Relaxed structures from a DFT study of randomly placed W atoms on Ta sites in Ta2N (P-3m1); 12.1 per 100 lattice sites, or 18% of the Ta sites

They can include metastable forms, forms that only their symmetry keeps from distorting, and reference structures, such as a clean host or a free molecule. Many lattices were held, and may come from another functional. Learned potentials proposed many of the starting structures, and made any amorphous part.

A periodic cell (66 N, 108 Ta and 24 W atoms), relaxed in PBEsol with the lattice free:
198
Lattice="6.4997 -5.4958 11.1909 8.9483 10.562 0.2738 -6.2008 7.0804 9.3164" pbc="T T T"
Ta -0.094 1.795 1.263
Ta 2.813 1.85 1.545
Ta 4.343 4.495 1.535
Ta 5.832 7.144 1.541
Ta 7.317 9.739 1.535
Ta 0.603 3.135 3.678
Ta 2.119 5.759 3.671
Ta 3.669 8.384 3.662
Ta 5.15 10.982 3.67
W 1.995 0.571 3.879
Ta 3.5 3.218 3.933
Ta 5.03 5.866 3.948
W 6.561 8.459 3.893
Ta 8.078 11.041 3.944
Ta 6.412 3.316 4.196
Ta 7.918 5.955 4.191
W 9.421 8.531 4.157
N -0.992 2.276 4.917
N 0.506 4.941 4.904
N 2.096 7.542 4.944
N 5.063 12.801 4.945
N 3.597 10.172 4.957
N 1.932 2.345 5.173
N 3.435 5.044 5.212
N 4.967 7.677 5.216
N 6.479 10.199 5.221
N 7.839 7.762 5.447
N 3.29 -0.171 5.465
N 4.822 2.474 5.458
N 6.349 5.114 5.471
N 9.357 10.272 5.469
N 9.261 5.16 5.733
N 10.709 7.798 5.698
Ta -1.058 4.072 6.188
Ta 0.512 6.719 6.194
Ta 2.028 9.321 6.181
W 3.508 11.94 6.215
W 5.016 14.555 6.24
Ta 0.338 1.526 6.431
Ta 1.859 4.175 6.449
Ta 6.356 12.005 6.446
W 3.388 6.819 6.51
W 4.889 9.436 6.496
Ta 1.728 -1.008 6.734
Ta 3.252 1.61 6.728
Ta 4.75 4.284 6.728
Ta 6.252 6.903 6.736
W 7.758 9.49 6.793
W 4.607 -0.919 7.04
Ta 6.134 1.705 6.971
Ta 7.676 4.336 6.97
Ta 9.146 6.953 6.982
W 10.521 4.403 7.321
Ta 12.021 7.01 7.251
Ta -3.241 5.354 8.317
Ta -1.708 7.987 8.327
Ta -0.197 10.597 8.325
Ta 1.298 13.231 8.318
Ta -1.866 2.8 8.589
Ta -0.343 5.437 8.582
Ta 1.189 8.074 8.576
Ta 2.727 10.699 8.559
Ta 4.217 13.288 8.563
Ta 1.021 2.891 8.841
Ta 2.571 5.542 8.844
W 5.593 10.749 8.799
Ta 4.089 8.158 8.857
Ta 2.392 0.355 9.116
Ta 3.925 2.999 9.127
Ta 5.47 5.608 9.144
Ta 8.434 10.821 9.127
Ta 6.965 8.225 9.156
Ta 3.802 -2.188 9.378
Ta 5.306 0.431 9.366
Ta 6.838 3.063 9.367
Ta 8.381 5.65 9.388
Ta 9.858 8.264 9.407
W 9.738 3.129 9.603
W 11.241 5.735 9.594
N -3.314 7.155 9.591
N -1.784 9.775 9.594
N -0.273 12.406 9.602
N 1.212 15.029 9.586
Ta 6.694 -2.111 9.664
Ta 8.2 0.527 9.672
N 4.121 15.083 9.837
N -1.928 4.591 9.857
Ta 14.088 5.83 9.93
N -0.389 7.228 9.854
N 1.167 9.846 9.863
N 2.66 12.459 9.862
N -0.568 2.055 10.124
N 1.005 4.674 10.137
N 2.498 7.342 10.127
N 4.035 9.942 10.149
N 5.48 12.503 10.113
N 2.338 2.176 10.397
N 3.855 4.777 10.424
N 5.373 7.425 10.431
N 6.82 10.006 10.395
N 3.734 -0.396 10.641
N 5.277 2.215 10.656
N 6.799 4.821 10.682
N 8.272 7.44 10.669
N 9.758 10.073 10.655
Ta -4.914 6.323 10.84
N 5.097 -2.935 10.924
N 6.61 -0.275 10.946
N 8.133 2.331 10.924
N 9.691 4.859 10.919
N 11.178 7.495 10.903
Ta -1.974 6.384 11.119
Ta -0.439 9.017 11.111
Ta 1.086 11.632 11.108
Ta 2.547 14.265 11.107
N 8.009 -2.859 11.205
N 9.512 -0.227 11.207
N 10.982 2.42 11.201
N 12.473 5.005 11.196
Ta -0.586 3.846 11.391
Ta 0.929 6.46 11.382
W 2.442 9.114 11.423
W 3.932 11.692 11.419
Ta 5.432 14.321 11.378
N 15.419 5.072 11.456
Ta 0.75 1.313 11.635
W 2.287 3.938 11.717
Ta 3.789 6.581 11.656
W 5.266 9.197 11.715
Ta 6.779 11.787 11.669
Ta 3.66 1.408 11.882
Ta 5.199 3.991 11.907
Ta 6.697 6.629 11.919
Ta 8.171 9.237 11.932
Ta 5.049 -1.131 12.199
W 6.547 1.487 12.243
W 8.087 4.079 12.223
Ta 9.611 6.665 12.164
Ta 11.106 9.334 12.176
Ta 7.921 -1.061 12.466
Ta 9.412 1.573 12.457
W 10.935 4.17 12.515
Ta 12.478 6.777 12.481
Ta -2.863 5.146 13.501
Ta -1.336 7.763 13.512
Ta 0.071 5.212 13.799
Ta 1.62 7.832 13.782
Ta 3.126 10.447 13.763
Ta 4.605 13.079 13.768
Ta 3 5.264 14.048
Ta 1.49 2.634 14.053
Ta 4.542 7.887 14.081
Ta 6.028 10.482 14.097
Ta 7.501 13.132 14.069
W 2.879 0.105 14.245
Ta 4.395 2.69 14.313
Ta 5.9 5.348 14.311
W 7.422 7.957 14.279
Ta 8.93 10.579 14.33
W 5.736 0.184 14.54
Ta 4.202 -2.41 14.606
Ta 7.261 2.796 14.587
Ta 8.761 5.426 14.563
Ta 10.265 8.053 14.56
N -1.539 4.397 15.045
N -0.021 6.993 15.05
N 1.538 9.62 15.027
N -0.109 1.814 15.327
N 1.411 4.43 15.307
N 2.929 7.061 15.327
N 4.425 9.713 15.341
N 5.891 12.298 15.337
N 2.807 1.864 15.555
N 4.343 4.484 15.591
N 5.857 7.135 15.589
N 7.358 9.729 15.591
N 4.124 -0.628 15.827
N 8.72 7.207 15.844
N 10.285 9.822 15.842
N 5.686 1.96 15.861
N 7.194 4.576 15.868
Ta -0.21 3.63 16.559
Ta 1.315 6.234 16.562
Ta 2.843 8.872 16.574
Ta 1.225 1.04 16.826
Ta 2.749 3.676 16.838
Ta 4.26 6.285 16.847
Ta 5.752 8.939 16.855
Ta 7.232 11.55 16.853
Ta 4.108 1.135 17.106
Ta 7.161 6.365 17.12
Ta 8.687 8.982 17.117
W 5.618 3.76 17.173
Ta 1.862 2.428 19.24
Ta 3.393 5.056 19.251
Ta 4.896 7.687 19.26
Ta 6.378 10.301 19.27
Ta 9.294 10.364 19.503

A periodic cell (66 N, 108 Ta and 24 W atoms), relaxed in PBEsol with the lattice free:
198
Lattice="10.6001 7.4203 0.7984 -4.5269 8.3621 11.1674 7.5694 -6.4555 9.5936" pbc="T T T"
Ta 0.031 1.513 1.51
Ta 3.026 1.531 1.515
W 4.547 3.974 1.858
W 7.566 3.99 1.863
Ta 9.096 6.441 2.065
Ta 3.023 -1.021 3.649
W 1.526 1.427 3.866
Ta 4.535 1.432 3.921
W 7.579 1.45 3.867
Ta 0.024 3.851 4.205
Ta 3.024 3.889 4.21
Ta 6.059 3.89 4.201
Ta 9.075 3.866 4.185
Ta 4.543 6.379 4.468
Ta 7.586 6.365 4.455
Ta 10.619 6.385 4.459
Ta 9.109 8.819 4.693
N 4.551 -1.971 4.92
N 2.992 0.482 5.189
N 6.076 0.527 5.186
N 9.081 0.55 5.182
N 7.576 2.916 5.437
N 1.498 2.879 5.468
N 4.527 2.942 5.472
N 10.6 2.969 5.477
N 0.018 5.399 5.691
N 3.005 5.424 5.716
N 6.068 5.413 5.719
N 9.121 5.394 5.719
N 12.107 5.439 5.745
N 4.548 7.918 6.008
N 7.603 7.888 5.981
N 10.652 7.923 6.008
Ta 6.089 -2.932 6.189
N 9.122 10.307 6.269
Ta 4.54 -0.447 6.459
Ta 7.587 -0.434 6.468
Ta 3 1.973 6.74
Ta 12.117 2.039 6.745
W 0.011 1.957 6.792
Ta 6.046 2.021 6.753
Ta 9.101 2.041 6.768
Ta -1.509 4.42 6.974
Ta 1.502 4.45 6.987
Ta 4.547 4.485 6.994
Ta 7.594 4.455 6.978
W 10.621 4.48 7.033
Ta 13.629 4.512 6.981
Ta 6.075 6.941 7.23
Ta 9.123 6.928 7.231
Ta -0.009 6.905 7.256
W 12.107 6.927 7.273
Ta 3.049 6.955 7.258
Ta 7.578 9.386 7.524
W 4.559 9.392 7.576
W 7.595 -3.001 8.538
Ta 4.567 -3.035 8.575
W 9.094 -0.6 8.819
Ta 6.072 -0.592 8.86
Ta 12.104 -0.604 8.881
Ta 3.009 -0.538 8.851
W 1.508 1.933 9.09
Ta 4.529 1.915 9.148
Ta 10.608 1.882 9.146
Ta 13.639 1.917 9.136
Ta 16.675 1.909 9.148
Ta 7.582 1.882 9.158
Ta -0.013 4.389 9.396
Ta 3.018 4.36 9.373
Ta 6.079 4.419 9.386
Ta 9.097 4.423 9.385
Ta 12.102 4.409 9.36
W -1.511 6.867 9.588
Ta 4.574 6.889 9.637
W 7.596 6.887 9.575
Ta 10.617 6.917 9.64
Ta 1.521 6.861 9.671
N 6.104 -3.963 9.825
N 9.093 -3.965 9.81
Ta -0.009 9.317 9.908
Ta 3.059 9.34 9.902
W 6.079 9.339 9.879
Ta 9.085 9.33 9.933
N 10.61 -1.571 10.115
N 4.519 -1.53 10.12
N 7.602 -1.541 10.094
N 13.629 -1.567 10.161
Ta 4.578 11.794 10.168
Ta 7.57 11.82 10.19
N 6.046 0.934 10.394
N 9.101 0.886 10.375
N 12.13 0.936 10.4
N 2.99 0.967 10.398
N 15.154 0.951 10.405
N 1.504 3.439 10.649
N 7.583 3.449 10.649
N 10.603 3.452 10.631
N 4.544 3.451 10.653
N 13.639 3.49 10.664
N -0.002 5.909 10.9
N 3.037 5.891 10.9
N 12.134 5.937 10.941
N 6.088 5.98 10.907
N 9.083 5.962 10.876
N -1.52 8.328 11.179
N 7.546 8.35 11.155
N 1.524 8.399 11.18
N 4.586 8.391 11.178
N 10.628 8.399 11.196
Ta 6.052 -2.461 11.388
Ta 9.097 -2.479 11.394
N 6.066 10.828 11.43
N -0.02 10.887 11.42
N 3.052 10.881 11.457
N 9.08 10.851 11.461
Ta 4.524 -0.022 11.637
Ta 7.582 -0.014 11.673
Ta 10.612 -0.037 11.667
Ta 13.637 -0.04 11.652
N 4.558 13.302 11.69
N 7.581 13.392 11.682
Ta 3.013 2.497 11.912
Ta 6.064 2.481 11.901
Ta 9.088 2.468 11.899
Ta 12.126 2.508 11.886
Ta 15.153 2.508 11.892
N 6.098 15.729 11.97
W 1.53 4.954 12.219
Ta 4.564 4.986 12.16
Ta 7.576 5.002 12.154
Ta 10.617 4.989 12.158
W 13.615 4.971 12.234
Ta 0.022 7.411 12.431
Ta 3.036 7.403 12.412
Ta 9.093 7.448 12.448
W -3.011 7.404 12.499
W 6.056 7.432 12.488
W 12.119 7.42 12.491
Ta 1.536 9.936 12.689
Ta 4.555 9.896 12.71
Ta 7.558 9.878 12.723
Ta 10.608 9.921 12.725
Ta 9.09 12.404 12.947
Ta 6.079 12.4 12.955
Ta 6.058 -0.116 14.048
W 9.09 -0.105 13.989
Ta 7.589 2.345 14.306
Ta 1.52 2.365 14.322
Ta 4.547 2.356 14.301
Ta 10.593 2.351 14.292
Ta 13.644 2.362 14.283
Ta 6.061 4.848 14.564
Ta 9.102 4.83 14.558
Ta 12.13 4.831 14.568
Ta 15.145 4.819 14.574
Ta 0.022 4.865 14.557
Ta 3.023 4.867 14.563
Ta 10.61 7.32 14.821
Ta 13.625 7.317 14.827
Ta 1.537 7.374 14.838
Ta 4.557 7.389 14.84
Ta 7.563 7.353 14.844
W 6.07 9.832 15.067
Ta 9.084 9.808 15.118
N 4.544 -1.076 15.304
Ta 7.582 12.248 15.354
N 3.016 1.387 15.599
N 6.063 1.4 15.582
N 9.089 1.387 15.55
N 1.527 3.902 15.832
N 4.537 3.889 15.825
N 7.578 3.884 15.823
N 10.627 3.873 15.85
N 13.622 3.862 15.856
N 3.053 6.402 16.099
N 6.051 6.395 16.098
N 9.088 6.372 16.089
N 12.125 6.386 16.112
N 10.62 8.82 16.388
N 7.565 8.874 16.368
N 9.11 11.336 16.644
Ta 4.541 0.437 16.84
Ta 3.03 2.916 17.106
Ta 6.054 2.935 17.101
Ta 9.096 2.934 17.097
Ta 10.619 5.423 17.347
Ta 4.555 5.401 17.353
Ta 7.557 5.411 17.353
Ta 13.625 5.395 17.358
Ta 6.06 7.921 17.641
Ta 9.098 7.886 17.636
W 12.129 7.864 17.695
Ta 10.629 10.348 17.898
Ta 4.55 2.837 19.523
Ta 9.088 5.314 19.739
W 6.048 5.354 19.703
Ta 10.621 7.794 20.047
W 13.629 7.815 19.971

A periodic cell (66 N, 108 Ta and 24 W atoms), relaxed in PBEsol with the lattice free:
198
Lattice="-6.1062 5.2937 9.601 -10.7028 -7.9493 -4.7982 3.0615 -10.6062 9.6004" pbc="T T T"
N -10.688 -7.939 -4.791
Ta -10.703 -9.707 -1.231
Ta -12.179 -7.068 -1.248
W -9.148 -7.071 -1.196
Ta -7.666 -4.398 -1.243
Ta -4.602 -4.424 -1.249
N -9.173 -10.596 0.006
N -10.706 -7.969 0.011
N -7.623 -7.988 0.008
N -12.212 -5.302 -0.012
N -9.184 -5.267 -0.013
N -6.123 -5.273 0.005
N -4.577 -2.681 0.013
W -7.637 -11.514 1.202
Ta -9.167 -8.854 1.222
Ta -10.702 -6.173 1.21
Ta -7.641 -6.186 1.195
W -4.578 -6.182 1.213
Ta -3.053 -3.551 1.241
Ta -9.186 -3.526 1.246
W -4.576 -0.88 1.213
Ta -1.52 -0.862 1.231
Ta -6.103 -8.83 1.268
Ta -6.105 -3.518 1.25
Ta -6.084 -12.399 3.521
Ta -10.699 -4.413 3.55
Ta -7.607 -15.015 3.609
Ta -9.165 -12.373 3.558
Ta -4.555 -9.754 3.584
Ta -10.697 -9.724 3.624
Ta -7.63 -9.735 3.561
Ta -12.237 -7.083 3.583
Ta -9.162 -7.079 3.561
Ta -6.093 -7.068 3.562
Ta -3.03 -7.078 3.555
Ta -13.742 -4.421 3.583
Ta -7.652 -4.408 3.584
Ta -4.612 -4.42 3.554
Ta -1.517 -4.442 3.582
W -6.114 -1.756 3.581
Ta -3.093 -1.767 3.561
Ta -9.168 -1.741 3.57
Ta -4.59 0.856 3.566
N -6.055 -15.87 4.763
N -10.694 -13.259 4.808
N -4.634 -13.274 4.805
N -7.617 -13.226 4.79
N -6.134 -10.655 4.805
N -12.225 -10.617 4.829
N -9.143 -10.624 4.809
N -3.062 -10.618 4.82
N -7.644 -7.966 4.798
N -4.568 -7.967 4.792
N -1.531 -7.981 4.784
N -10.686 -7.942 4.807
N -15.261 -5.299 4.829
N -12.206 -5.312 4.805
N -9.208 -5.331 4.814
N -6.119 -5.313 4.808
N -3.079 -5.302 4.781
N 0.049 -5.299 4.793
N -4.569 -2.675 4.806
N -1.53 -2.658 4.794
N -13.747 -2.629 4.798
N -10.717 -2.633 4.781
N -7.659 -2.649 4.797
N -9.167 0.002 4.804
N -6.12 0.021 4.803
N -3.035 0.003 4.79
W -7.656 -16.753 6.02
W -9.15 -14.11 6.013
W -10.673 -11.506 6.033
Ta -4.602 -11.531 6.035
Ta -1.53 -11.474 6.044
W -9.189 -8.873 6.02
Ta -6.127 -8.852 6.007
W -12.214 -8.828 6.038
Ta -3.037 -8.819 6.037
Ta -0.009 -8.827 6.008
Ta -7.654 -6.209 6.025
Ta -4.568 -6.197 6.028
W -1.523 -6.166 6.01
Ta -3.034 -3.568 6.033
Ta 0.023 -3.555 6.029
Ta -15.278 -3.518 6.039
Ta -12.23 -3.547 6.018
Ta -9.194 -3.546 6.032
Ta -6.112 -3.536 6.018
Ta -10.704 -0.875 6.023
Ta -7.625 -0.898 6.039
Ta -4.585 -0.889 6.019
Ta -1.537 -0.899 6.046
Ta -6.099 1.779 6.034
Ta -3.036 1.781 6.012
W -6.193 -14.195 6.054
Ta -7.691 -11.532 6.069
W -13.719 -6.239 6.054
Ta -10.75 -6.247 6.07
Ta 1.53 -6.186 6.051
Ta -13.833 -0.88 6.067
Ta -7.64 -15.009 8.326
Ta -12.192 -12.365 8.345
Ta -13.737 -9.701 8.348
Ta -10.698 -9.721 8.333
Ta -0.018 -7.064 8.343
Ta -1.519 -4.434 8.344
Ta -10.661 -14.996 8.367
W -9.183 -12.364 8.398
Ta -6.111 -12.367 8.379
Ta -3.033 -12.365 8.384
Ta 0 -12.367 8.402
Ta -7.657 -9.709 8.362
Ta -4.589 -9.727 8.351
Ta -1.517 -9.731 8.398
Ta 1.559 -9.707 8.362
W -12.23 -7.084 8.43
Ta -9.167 -7.093 8.381
Ta -6.101 -7.066 8.408
Ta -3.057 -7.066 8.385
Ta -15.228 -7.049 8.356
Ta -13.732 -4.449 8.367
Ta -10.685 -4.446 8.364
Ta -7.655 -4.428 8.358
Ta -4.595 -4.429 8.392
Ta -12.225 -1.776 8.391
Ta -9.168 -1.76 8.412
Ta -6.121 -1.77 8.398
Ta -3.057 -1.785 8.372
Ta -7.621 0.878 8.379
Ta -4.564 0.888 8.371
Ta -6.109 3.534 8.37
N -7.629 -13.267 9.584
N -4.578 -13.254 9.607
N -10.719 -13.25 9.614
N -12.226 -10.603 9.582
N -9.182 -10.578 9.584
N -6.106 -10.606 9.612
N -3.069 -10.587 9.607
N 0.033 -10.576 9.612
N -13.774 -7.995 9.622
N -10.67 -7.995 9.603
N -7.646 -7.969 9.623
N -4.581 -7.989 9.613
N -1.508 -7.952 9.611
N 1.517 -7.93 9.591
N -12.216 -5.276 9.616
N -9.171 -5.312 9.628
N -6.133 -5.296 9.623
N -3.029 -5.291 9.609
N -10.705 -2.684 9.602
N -7.634 -2.677 9.612
N -4.582 -2.665 9.626
N -9.175 0.025 9.603
N -6.087 0.001 9.618
N -3.058 -0.032 9.618
N -7.627 2.641 9.622
W -9.173 -14.13 10.792
W -10.713 -11.473 10.806
Ta -7.679 -11.51 10.795
Ta -4.549 -11.498 10.849
W -12.226 -8.854 10.807
Ta -6.112 -8.853 10.849
Ta -3.045 -8.833 10.829
Ta 0.036 -8.822 10.84
Ta -10.735 -6.224 10.805
W -4.563 -6.195 10.8
Ta -1.503 -6.172 10.834
Ta -9.161 -3.52 10.847
Ta -6.12 -3.549 10.848
Ta -3.021 -3.545 10.839
W -7.659 -0.882 10.813
Ta -4.571 -0.881 10.84
Ta -6.079 1.752 10.84
Ta -9.199 -8.873 10.896
Ta -7.643 -6.191 10.851
Ta -9.185 -12.346 13.137
W -10.583 -9.656 13.102
W -7.667 -4.489 13.146
Ta -12.2 -12.34 13.162
W -7.672 -9.692 13.205
Ta -4.595 -9.734 13.176
W -9.136 -7.086 13.183
Ta -6.128 -7.064 13.161
Ta -3.052 -7.064 13.162
Ta -4.595 -4.433 13.175
Ta -6.129 -1.774 13.176
N -9.21 -10.642 14.405
N -4.587 -7.954 14.396
N -7.615 -7.938 14.413
N -1.506 -7.943 14.386
N -6.112 -5.315 14.399
N -3.029 -5.289 14.395
N -4.567 -2.645 14.391
Ta -9.189 -8.846 15.575
Ta -6.105 -8.845 15.642
Ta -4.566 -6.185 15.636
Ta -1.497 -6.17 15.641
Ta -3.022 -3.518 15.628
